Relaxed structures from a DFT study of a free-standing (110) film of 5 cation layers cut from zinc blende (F-43m) AlN; indexed on a 4.4 × 4.4 × 4.4 Å cell, bare

They can include metastable forms, forms that only their symmetry keeps from distorting, and reference structures, such as a clean host or a free molecule. Many lattices were held, and may come from another functional. Learned potentials proposed many of the starting structures, and made any amorphous part.

A film (5 Al and 5 N atoms), relaxed in r2SCAN+rVV10:
10
Lattice="3.0847 0 0 0 4.3624 0 0 0 20.1" pbc="T T F"
N 1.542 3.322 6.98
Al 3.084 4.191 7.153
N 3.084 1.115 8.497
Al 1.542 2.192 8.464
Al 3.084 0.007 10.05
N 1.542 3.272 10.05
N 3.084 1.115 11.602
Al 1.542 2.192 11.636
Al 3.084 4.191 12.946
N 1.542 3.322 13.12
